Relaxed surfaces of GeSb3Te6 (P21/m)

Miller indices refer to the conventional cell with roughly a = 12.8 Å, b = 4.2 Å, c = 13.6 Å, beta = 110.5°. A slab's termination, or an adsorbate's site, needn't be the most stable one. Unless it was free, the lattice is the bulk crystal's, which may come from another functional.

A (112) slab (8 Ge, 24 Sb and 48 Te atoms), relaxed in r2SCAN+rVV10 with the first 28 atoms held:
80
Lattice="13.4929 0 0 -1.909 15.469 0 0 0 26.6603" pbc="T T F"
Sb 12.897 3.939 11.019
Te 0.174 7.111 10.998
Te 6.423 14.645 11.032
Ge 10.414 9.122 11.199
Te 12.115 1.121 11.298
Te 7.715 7.328 11.478
Sb 5.038 5.839 11.991
Te 9.031 11.232 12.22
Te 2.553 4.237 12.498
Sb 6.545 9.63 12.727
Te 3.869 8.141 13.241
Te -0.531 14.348 13.42
Ge 1.17 6.347 13.519
Te 5.161 0.823 13.686
Te 11.41 8.358 13.72
Sb -1.313 11.53 13.699
Te 8.997 2.593 13.844
Sb 2.352 13.408 13.87
Te 1.334 10.535 14.014
Sb 6.07 15.189 13.989
Te 12.414 4.77 14.138
Sb 11.644 1.598 14.159
Te 5.17 12.305 14.172
Ge 9.161 6.781 14.339
Te 8.953 14.249 14.438
Te 6.462 4.988 14.618
Sb 3.785 3.498 15.131
Te 7.778 8.891 15.36
Te 3.911 3.627 7.089
Te -0.179 12.767 7.14
Sb 3.21 0.969 7.358
Te 7.686 5.72 7.424
Te 11.645 7.394 7.406
Sb 6.723 2.922 7.701
Te 2.011 9.437 7.749
Te 3.924 15.41 7.654
Sb 10.396 4.682 7.816
Te 9.593 1.696 7.88
Ge 2.304 12.099 7.875
Te -0.106 3.586 8.208
Sb 0.596 6.408 8.167
Te 9.424 9.981 8.223
Ge 11.437 11.698 8.621
Sb 6.507 8.154 9.008
Te 10.122 13.887 9.017
Te 4.032 6.681 9.368
Sb 8.009 12.075 9.651
Te 5.187 10.544 10.09
Te 2.614 1.197 10.156
Ge 2.752 8.96 10.272
Te 6.417 3.089 10.524
Te 10.249 4.955 10.642
Te 2.444 12.73 10.618
Sb -0.169 13.93 10.577
Sb 5.513 0.237 10.656
Sb 9.3 1.991 10.75
Te -0.78 10.648 10.658
Te 1.257 1.966 15.668
Sb 5.21 7.442 15.833
Te 2.622 5.818 16.478
Te 11.723 11.937 16.537
Sb 11.002 9.15 16.557
Te 2.001 13.839 16.632
Ge -0.174 4.129 16.677
Te 9.95 5.922 16.806
Sb 1.189 10.708 16.869
Te 7.751 0.03 17.038
Ge 7.692 4.417 17.047
Sb 4.954 12.537 17.016
Te 11.061 2.593 17.226
Sb 8.424 14.414 17.245
Te -0.039 8.086 17.289
Te 3.892 9.72 17.39
Te 7.673 11.789 17.715
Te 4.924 2.424 17.95
Sb 2.329 1.087 18.144
Te 6.402 6.32 18.513
Sb 3.967 4.908 18.853
Te 12.553 0.995 18.962
Te 0.923 2.94 19.749

A (31-1) slab (8 Ge, 24 Sb and 48 Te atoms), relaxed in r2SCAN+rVV10 with the first 34 atoms held:
80
Lattice="13.8639 0 0 -5.9078 15.9383 0 0 0 25.8341" pbc="T T F"
Te 11.012 1.994 10.934
Te 0.525 0.374 10.951
Sb 11.397 4.966 11.047
Te -1.931 8.026 11.022
Sb 3.545 8.698 11.037
Ge -1.731 11.271 10.974
Te -1.352 14.047 11.26
Te 2.181 15.256 11.609
Sb 3.191 4.667 11.831
Te 8.668 5.339 11.846
Sb 9.203 8.398 11.821
Ge 8.467 2.093 11.895
Te 9.588 11.371 11.934
Te 6.211 12.991 11.917
Te 2.309 11.238 12.192
Sb 2.952 0.622 12.589
Te 6.03 8.818 12.762
Te 1.926 7.121 13.072
Sb 5.004 15.317 13.245
Te 5.647 4.701 13.642
Te 1.745 2.948 13.917
Te -1.632 4.567 13.9
Ge -0.511 13.845 13.939
Sb -1.247 7.54 14.013
Te -0.712 10.6 13.988
Sb 4.765 11.272 14.003
Te 5.775 0.683 14.226
Te 9.308 1.891 14.574
Sb 4.411 7.24 14.797
Te 9.887 7.913 14.812
Sb -3.441 10.972 14.787
Ge 9.687 4.667 14.861
Te -3.056 13.945 14.9
Te 7.431 15.564 14.883
Te 13.234 0.523 7.244
Sb 2.406 10.496 7.449
Te -2.644 15.244 7.721
Te 3.657 15.131 7.769
Te 7.215 13.81 7.916
Te 10.701 5.408 8.043
Sb 10.354 1.866 8.13
Sb 1.959 6.091 8.259
Ge -2.956 8.432 8.424
Te -2.624 11.347 8.386
Te 7.559 2.494 8.646
Sb 1.831 1.535 8.74
Te 1.012 12.553 8.749
Te 4.854 10.564 8.857
Sb 8.107 5.502 9.009
Ge 1.3 15.604 8.997
Te 8.304 8.673 9.057
Te 1.022 8.649 9.15
Sb -4.175 13.678 9.419
Te 4.498 6.161 9.506
Te 0.595 4.511 10.113
Sb 3.682 12.915 10.286
Te 4.336 2.121 10.634
Te 3.62 13.818 15.2
Sb 4.274 3.024 15.548
Te 7.362 11.427 15.721
Te 3.458 9.778 16.328
Sb 12.131 2.26 16.415
Te 6.934 7.289 16.684
Ge 6.656 0.334 16.838
Te -0.348 7.265 16.777
Sb -0.151 10.436 16.826
Te 3.102 5.374 16.977
Te 6.944 3.385 17.085
Sb 6.125 14.403 17.094
Te 0.397 13.445 17.188
Te 10.58 4.591 17.448
Ge 10.912 7.507 17.41
Sb 5.997 9.847 17.575
Sb -2.398 14.072 17.704
Te -2.745 10.53 17.791
Te 0.741 2.128 17.918
Te 10.6 0.694 18.113
Te 4.299 0.807 18.065
Sb 5.55 5.443 18.385
Te -5.278 15.416 18.59

A (212) slab (8 Ge, 24 Sb and 48 Te atoms), relaxed in r2SCAN+rVV10 with the first 29 atoms held:
80
Lattice="15.2573 0 0 0.5283 15.5774 0 0 0 26.0114" pbc="T T F"
Te 11.456 13.734 10.991
Te 1.344 0.402 11.126
Sb 14.377 14.786 11.073
Te 8.686 0.921 11.291
Sb 10.141 3.6 11.43
Te 11.491 6.308 11.507
Te 12.633 2.075 12.273
Sb 13.982 4.783 12.351
Te 15.437 7.462 12.49
Te 7.522 7.982 12.655
Sb 10.274 9.174 12.707
Te 13.195 10.226 12.789
Te 3.422 12.781 13.007
Ge 0.879 11.577 13.113
Sb 4.128 0.217 13.224
Te 5.375 2.878 13.182
Sb 2.521 6.07 13.314
Te 1.275 3.41 13.356
Ge 6.299 10.288 13.425
Te 3.756 9.083 13.531
Te 9.24 11.638 13.749
Sb 12.161 12.691 13.831
Te 14.913 13.883 13.883
Te 6.998 14.403 14.048
Sb 7.924 1.504 14.187
Te 9.274 4.213 14.265
Te 10.944 15.556 15.031
Sb 11.766 2.687 15.108
Te 13.221 5.366 15.248
Te 6.923 0.24 7.156
Te 12.068 12.346 7.154
Te 3.052 14.459 7.332
Sb 14.789 13.431 7.385
Te 9.948 7.016 7.555
Sb 8.708 4.519 7.717
Te 8.407 13.285 7.882
Ge 4.504 0.3 8.173
Te 13.333 0.31 8.212
Te 3.75 2.764 8.305
Ge 10.971 14.573 8.382
Te 11.005 3.133 8.497
Sb 1.046 1.664 8.585
Te 13.747 8.612 8.583
Sb 12.281 5.927 8.76
Te 15.037 4.115 9.539
Sb 0.858 7.326 9.718
Te 2.534 9.661 9.713
Te 9.587 10.263 9.779
Sb 12.352 11.112 9.77
Te 15.455 12.326 9.935
Ge 3.067 13.673 10.122
Te 7.591 4.976 10.306
Sb 6.355 2.319 10.546
Te 5.678 14.812 10.475
Ge 8.415 12.584 10.632
Te 3.519 5.592 10.783
Sb 4.706 8.294 10.793
Te 6.037 11.149 10.81
Te 10.75 8.006 15.342
Sb 7.727 6.932 15.354
Ge 13.415 9.294 15.4
Te 5.085 5.593 15.69
Sb 2.684 13.57 15.748
Ge 4.394 8.054 15.868
Te 0.843 10.703 15.889
Te 3.211 0.663 15.977
Sb 0.324 3.954 15.965
Te 14.406 1.399 16.207
Sb 9.674 10.737 16.414
Te 1.871 8.198 16.633
Te 12.45 11.585 16.58
Te 6.584 9.249 16.669
Sb 6.345 14.716 16.83
Te 7.09 1.919 16.956
Te 4.683 12.18 16.994
Te 8.756 13.217 17.744
Sb 9.634 0.328 17.757
Te 10.892 3.112 17.989
Te 12.776 14.748 18.746
Sb 13.211 1.728 18.807

A (20-1) slab (4 Ge, 12 Sb and 24 Te atoms), relaxed in r2SCAN+rVV10 with the first 18 atoms held:
40
Lattice="4.112 0 0 0 25.0607 0 0 0 25.8256" pbc="T T F"
Te 3.084 6.984 10.768
Sb 1.028 9.51 10.981
Te 3.084 11.604 11.117
Te 3.084 2.309 11.323
Sb 1.028 0.056 11.414
Te 3.084 22.895 11.383
Te 1.028 18.939 11.528
Te 3.084 15.299 11.733
Ge 1.028 5.855 12.326
Ge 3.084 17.37 13.5
Te 1.028 7.926 14.092
Te 3.084 4.286 14.298
Te 1.028 0.33 14.442
Sb 3.084 23.169 14.412
Te 1.028 20.916 14.502
Te 1.028 11.621 14.708
Sb 3.084 13.715 14.845
Te 1.028 16.241 15.058
Te 1.028 21.289 7.69
Te 1.028 4.688 7.842
Te 3.084 17.617 7.962
Ge 3.084 6.45 8.092
Te 1.028 13.901 8.131
Te 1.028 9.39 8.184
Te 1.028 0.04 8.301
Sb 3.084 11.848 8.275
Sb 3.084 2.083 8.527
Sb 3.084 20.139 9.329
Sb 1.028 16.578 9.898
Sb 3.084 6.647 15.928
Sb 1.028 3.086 16.497
Sb 1.028 21.142 17.299
Te 3.084 23.185 17.525
Sb 1.028 11.377 17.551
Te 3.084 13.835 17.642
Te 3.084 9.324 17.694
Ge 1.028 16.775 17.733
Te 1.028 5.608 17.863
Te 3.084 18.538 17.984
Te 3.084 1.937 18.135

A (21-2) slab (8 Ge, 24 Sb and 48 Te atoms), relaxed in r2SCAN+rVV10 with the first 28 atoms held:
80
Lattice="14.876 0 0 -7.0969 13.5062 0 0 0 27.2054" pbc="T T F"
Ge 2.825 10.507 11.347
Te 7.215 3.369 11.643
Te -3.074 10.151 11.62
Te -0.76 3.168 11.797
Te -6.337 12.842 12.147
Te 10.853 5.859 12.323
Te 0.564 12.641 12.301
Ge 4.954 5.503 12.596
Sb 1.075 5.228 12.807
Te 7.731 8.677 12.752
Sb 5.732 1.421 13.138
Te 11.039 1.474 13.098
Sb -2.027 7.886 13.359
Te 4.512 11.025 13.542
Te 3.267 7.489 13.664
Sb -5.069 10.628 13.847
Te 3.837 3.534 14.108
Sb 9.144 3.586 14.068
Sb 6.704 13.286 14.398
Te 0.048 9.837 14.453
Ge 2.825 13.011 14.609
Te 7.215 5.873 14.904
Te -3.074 12.655 14.882
Te -0.76 5.672 15.059
Te 0.76 1.84 15.409
Te 7.661 1.639 15.563
Te -4.023 8.363 15.585
Ge 4.954 8.007 15.858
Te 3.146 1.818 7.109
Te -3.517 12.61 7.345
Sb 10.104 5.637 7.418
Sb 1.98 12.017 7.631
Te 0.2 4.947 7.879
Te 13.035 1.731 8
Sb 6.498 8.343 8.115
Te 7.305 0.781 8.256
Te -3.042 7.608 8.349
Te 0.447 10.025 8.608
Te 8.383 10.304 8.82
Te 11.026 3.328 9.043
Ge 4.853 2.733 9.104
Ge 1.988 6.712 9.055
Te 7.899 6.012 9.186
Sb 0.67 2.536 9.271
Sb -1.572 12.408 9.471
Te 3.883 12.415 9.751
Sb -1.88 5.448 10.191
Te 4.716 8.405 10.29
Te 3.146 4.646 10.43
Sb 9.814 8.153 10.628
Te 3.888 0.925 10.823
Sb 9.072 1.07 10.85
Te 0.192 7.439 11.153
Sb 6.646 10.788 11.215
Sb 1.134 7.726 15.99
Te 7.587 11.075 16.052
Sb 5.804 3.938 16.355
Te 10.988 4.082 16.382
Sb -2.035 10.361 16.577
Te 11.73 0.362 16.776
Te 3.063 10.109 16.916
Sb -5.217 13.066 17.015
Te 3.896 6.099 17.455
Sb 9.351 6.106 17.735
Sb -0.67 2.471 17.934
Te -0.119 12.502 18.019
Ge 10.023 2.274 18.101
Te 3.85 1.68 18.162
Ge 5.791 11.802 18.15
Te -0.604 8.21 18.385
Te 7.332 8.489 18.597
Te 7.571 4.227 18.95
Te -4.055 10.905 18.857
Sb 1.281 10.171 19.09
Te 1.841 3.276 19.206
Te 14.676 0.061 19.326
Sb 5.799 6.497 19.575
Sb -2.325 12.877 19.788
Te 11.296 5.904 19.86
Te 11.73 3.19 20.096

A (100) slab (4 Ge, 12 Sb and 24 Te atoms), relaxed in r2SCAN+rVV10 with the first 16 atoms held:
40
Lattice="8.2241 0 0 0 13.24 0 0 0 26.3175" pbc="T T F"
Sb 1.028 2.384 11.719
Sb 5.14 2.384 11.719
Te 3.084 7.48 12.216
Te 7.196 7.48 12.216
Sb 3.084 10.338 12.459
Sb 7.196 10.338 12.459
Te 3.084 0.421 12.759
Te 7.196 0.421 12.759
Te 1.028 4.079 14.243
Te 5.14 4.079 14.243
Sb 1.028 7.402 14.543
Sb 5.14 7.402 14.543
Te 1.028 10.26 14.786
Te 5.14 10.26 14.786
Sb 3.084 2.116 15.283
Sb 7.196 2.116 15.283
Te 5.14 6.136 7.15
Te 3.169 8.036 7.943
Te 7.111 8.036 7.943
Sb 3.069 2.967 8.219
Sb 7.211 2.967 8.219
Te 5.14 1.086 8.79
Te 1.028 1.023 8.879
Ge 1.028 7.47 9.877
Ge 5.14 8.088 9.939
Te 1.028 10.18 9.959
Te 5.14 10.774 10.389
Te 3.08 4.379 10.603
Te 7.2 4.379 10.603
Te 1.028 0.183 16.516
Te 5.14 0.163 16.551
Te 3.072 7.22 16.725
Te 7.208 7.22 16.725
Ge 2.755 9.9 17.102
Ge 7.525 9.9 17.102
Te 3.074 3.652 18.028
Te 7.206 3.652 18.028
Sb 1.028 1.783 18.777
Sb 5.14 1.808 18.78
Te 1.028 9.85 19.108

A (001) slab (2 Ge, 6 Sb and 12 Te atoms), relaxed in r2SCAN+rVV10 with the first 7 atoms held:
20
Lattice="4.112 0 0 0 12.851 0 0 0 26.1682" pbc="T T F"
Te 1.028 1.462 11.174
Sb 1.028 9.206 11.601
Te 3.084 11.157 12.582
Te 3.084 4.391 13.095
Sb 3.084 1.612 13.705
Te 1.028 7.761 14.608
Sb 1.028 4.803 15.312
Te 1.028 6.168 7.214
Sb 3.084 8.081 8.141
Te 3.084 3.14 8.493
Te 1.028 10.479 9.053
Ge 1.028 4.631 9.487
Ge 3.084 12.538 10.275
Te 3.084 7.044 10.73
Te 1.028 1.812 15.835
Te 3.084 11.134 16.343
Sb 3.084 7.946 16.79
Te 3.084 5.124 17.491
Sb 1.028 11.161 18.32
Te 1.028 8.466 19.021

A (10-1) slab (2 Ge, 6 Sb and 12 Te atoms), relaxed in r2SCAN+rVV10:
20
Lattice="4.112 0 0 0 14.876 0 0 0 24.8785" pbc="T T F"
Te 1.028 7.84 7.254
Te 3.084 4.338 8.479
Sb 3.084 9.852 8.492
Te 1.028 11.863 9.165
Ge 1.028 2.756 9.651
Sb 1.028 6.458 9.683
Te 3.084 0.505 10.486
Te 3.084 8.36 10.893
Sb 1.028 13.501 11.785
Te 1.028 3.989 12.037
Te 3.084 11.57 12.842
Sb 3.084 2.058 13.094
Te 1.028 7.199 13.985
Te 1.028 0.178 14.393
Sb 3.084 9.1 15.195
Ge 3.084 12.802 15.228
Te 3.084 3.695 15.714
Sb 1.028 5.707 16.387
Te 1.028 11.22 16.4
Te 3.084 7.719 17.625

A (310) slab (8 Ge, 24 Sb and 48 Te atoms), relaxed in r2SCAN+rVV10 with the first 30 atoms held:
80
Lattice="13.24 0 0 4.4996 17.2361 0 0 0 27.8266" pbc="T T F"
Te 12.65 12.325 11.515
Ge 12.408 15.129 11.584
Sb 2.116 6.184 11.92
Te 5.369 14.654 12.071
Te 8.816 17.176 12.431
Te 13.423 8.467 12.524
Te 3.63 10.989 12.884
Sb 2.384 2.223 13.035
Ge 9.831 10.514 13.37
Te 9.589 13.318 13.44
Te 13.661 4.421 13.727
Te 10.26 7.308 13.712
Sb 14.967 13.079 13.685
Te 7.166 10.127 13.767
Sb 10.338 4.211 13.941
Sb 7.402 7.139 13.885
Te 10.573 1.223 14.059
Te 7.48 4.042 14.115
Te 4.079 6.929 14.1
Sb 7.272 15.507 14.141
Te 12.65 15.268 14.386
Ge 7.908 0.836 14.456
Sb 15.356 9.127 14.791
Te 0.87 0.361 14.943
Te 4.316 2.883 15.302
Te 13.423 11.41 15.396
Te 16.87 13.932 15.755
Sb 2.384 5.166 15.907
Ge 9.831 13.457 16.242
Te 9.589 16.261 16.312
Te 3.721 5.094 7.122
Te 9.609 7.203 7.721
Te 7.501 4.091 7.889
Sb 1.942 7.085 7.897
Te 10.505 1.127 7.974
Ge 10.241 4.621 7.982
Te 4.28 1.031 8.247
Sb 7.657 1.212 8.218
Te 11.696 10.363 8.197
Te 12.44 14.886 8.177
Te 15.533 12.223 8.306
Sb 15.219 15.302 8.377
Ge 13.072 12.442 8.95
Sb 2.494 3.263 8.978
Te 8.885 14.268 9.404
Te 13.547 5.491 9.516
Te 3.647 8.067 9.975
Te 9.597 10.393 10.022
Sb 7.3 16.64 10.056
Ge 9.99 7.673 10.312
Te 0.493 1.48 10.834
Sb 7.498 4.35 10.819
Te 10.376 4.406 10.782
Te 7.33 7.294 10.909
Sb 15.048 10.137 10.861
Te 7.585 1.137 11.045
Sb 10.579 1.295 11.003
Te 4.108 3.962 11.235
Te 15.126 15.524 11.229
Sb 7.516 12.855 11.337
Te 10.15 10.408 16.344
Sb 14.764 15.753 16.433
Te 13.625 7.364 16.481
Sb 10.204 7.351 16.608
Sb 7.264 10.527 16.591
Te 10.323 4.247 16.864
Ge 7.586 4.349 16.889
Te 7.264 13.342 16.939
Sb 2.656 1.297 16.963
Te 7.404 7.124 17.028
Te 4.002 9.862 16.971
Te 7.312 0.543 17.088
Te 13.933 3.333 17.66
Sb 15.025 11.964 17.71
Te 13.405 14.294 18.341
Te 4.069 5.803 18.388
Sb 15.105 8.172 18.778
Te 13.452 10.397 19.453
Sb 2.213 4.355 19.878
Te 13.701 6.408 20.55

A (012) slab (8 Ge, 24 Sb and 48 Te atoms), relaxed in r2SCAN+rVV10:
80
Lattice="12.851 0 0 -4.6358 14.8809 0 0 0 27.8812" pbc="T T F"
Te 4.041 14.756 7.181
Te 5.84 8.758 7.271
Te 2.232 1.527 7.408
Sb 4.945 1 7.472
Te 6.165 13.106 7.617
Te -0.095 13.066 7.782
Sb -2.888 13.671 8.19
Sb 4.08 6.824 8.491
Te 9.388 10.448 8.497
Ge -0.886 9.752 8.61
Te -1.097 7.079 8.697
Sb 4.722 10.912 8.735
Te 8.511 3.98 9.266
Sb 11.297 3.991 9.68
Ge 7.769 8.435 9.69
Te 1.756 4.604 9.773
Te 2.439 8.664 9.8
Sb 8.5 1.148 9.889
Te 11.497 1.136 9.979
Te 5.41 1.666 10.185
Te 5.771 6.226 10.78
Ge 0.579 6.777 10.845
Te 3.192 13.025 10.769
Sb 0.264 13.682 10.921
Te 6.372 10.396 11.012
Te -2.812 14.09 10.994
Te -0.309 10.555 11.234
Sb -3.089 11.186 11.587
Te 9.538 7.964 11.9
Sb 3.498 4.227 12.04
Sb 4.396 8.325 12.276
Te 11.318 4.667 12.488
Te 8.434 1.877 12.946
Sb 11.249 1.551 12.964
Ge 7.901 6.115 13.198
Te 1.764 2.282 13.442
Te 6.466 13.463 13.402
Te 2.399 6.394 13.488
Sb 3.482 13.842 13.498
Te 0.426 14.417 13.75
Te 3.153 10.8 14.131
Te 5.816 3.942 14.393
Te 6.452 8.054 14.439
Sb 0.097 11.374 14.383
Te -2.887 11.754 14.479
Ge 0.314 4.221 14.683
Te -0.219 8.459 14.936
Sb 9.818 8.784 14.917
Te 9.748 5.669 15.393
Sb 3.819 2.011 15.605
Sb 4.717 6.109 15.841
Te 11.528 2.372 15.982
Sb 6.668 14.031 16.294
Te 3.889 14.662 16.647
Te 6.391 11.127 16.887
Te -2.793 14.821 16.869
Ge 7.636 3.559 17.037
Sb 3.316 11.535 16.96
Te 2.444 4.11 17.101
Te 0.387 12.192 17.113
Te 2.805 8.669 17.697
Te 9.57 9.2 17.903
Sb -0.285 9.188 17.992
Te 5.776 1.672 18.081
Te 6.459 5.732 18.108
Ge 0.447 1.901 18.191
Sb 9.77 6.345 18.201
Te -0.296 6.356 18.615
Sb -1.143 14.305 19.147
Te 9.312 3.257 19.184
Ge 9.101 0.584 19.271
Sb 4.136 3.512 19.391
Te 7.043 14.769 19.384
Sb 6.467 11.546 19.691
Te 3.674 12.151 20.099
Te -2.586 12.111 20.264
Sb 3.27 9.336 20.41
Te 5.983 8.809 20.473
Te 2.375 1.578 20.61
Te -0.461 10.461 20.7

A (211) slab (8 Ge, 24 Sb and 48 Te atoms), relaxed in r2SCAN+rVV10 with the first 34 atoms held:
80
Lattice="13.8639 0 0 1.8579 15.1437 0 0 0 26.2562" pbc="T T F"
Sb 1.716 7.177 10.947
Ge 9.077 0.234 10.998
Te 8.058 3.322 10.951
Sb 7.374 6.349 11.082
Te 5.037 1.434 11.212
Te 11.622 1.154 11.29
Te 13.124 8.944 11.348
Te 6.539 9.224 11.27
Sb 10.787 4.029 11.478
Sb 2.581 3.201 11.613
Te 10.103 7.056 11.609
Ge 9.084 10.144 11.562
Te 8.243 12.809 11.907
Te 13.961 4.866 12.079
Sb 5.42 14.4 12.299
Te 1.942 11.952 12.808
Te 1.135 0.809 12.873
Sb 13.379 13.505 13.383
Te 2.981 7.895 13.602
Te 10.556 15.095 13.774
Ge 7.857 2.617 14.12
Te 6.838 5.705 14.073
Sb 14.36 9.56 14.069
Sb 6.154 8.732 14.204
Te 3.817 3.817 14.334
Te 10.402 3.537 14.412
Te 5.319 11.607 14.391
Te 11.905 11.327 14.469
Sb 9.568 6.412 14.6
Sb 1.362 5.584 14.734
Te 8.884 9.439 14.73
Ge 7.864 12.527 14.683
Te 5.166 0.048 15.029
Te 12.741 7.248 15.201
Sb 1.64 8.958 7.218
Te 5.697 2.887 7.35
Te 9.5 0.777 7.694
Te 12.956 10.161 7.73
Sb 3.426 4.703 7.917
Ge 12.251 12.934 7.924
Te 14.8 13.708 8.006
Te 8.238 14.01 8.029
Te 14.543 6.506 8.143
Sb 8.743 3.68 8.158
Te 7.745 6.695 8.229
Sb 4.267 0.748 8.532
Sb 12.135 1.276 8.454
Te 11.404 4.583 8.594
Te 1.647 2.715 8.758
Ge 10.264 7.537 8.818
Te 9.454 10.256 8.883
Sb 6.809 12.078 9.424
Te 3.075 9.617 9.569
Te 4.285 13.503 9.854
Sb 14.499 11.215 10.252
Te 4.258 5.475 10.539
Te 11.776 12.677 10.661
Sb 2.318 1.605 15.317
Te 13.753 3.089 15.77
Te 14.595 14.317 15.909
Sb 10.498 0.803 16.722
Ge 6.452 5.499 16.861
Te 7.677 2.665 17.022
Te 1.456 10.01 16.988
Te 5.485 8.244 17.188
Sb 12.727 11.981 17.165
Sb 4.839 11.512 17.259
Sb 8.265 8.964 17.514
Ge 6.514 14.704 17.501
Te 9.033 6.177 17.55
Te 2.258 5.992 17.653
Sb 13.536 8.027 17.828
Te 10.789 13.972 17.947
Te 4 14.269 17.876
Te 7.491 12.285 17.975
Sb 0.933 3.638 18.335
Te 11.248 9.826 18.339
Te 5.455 1.836 18.495
Te 12.155 4.279 19.133
Te 11.578 1.613 19.265
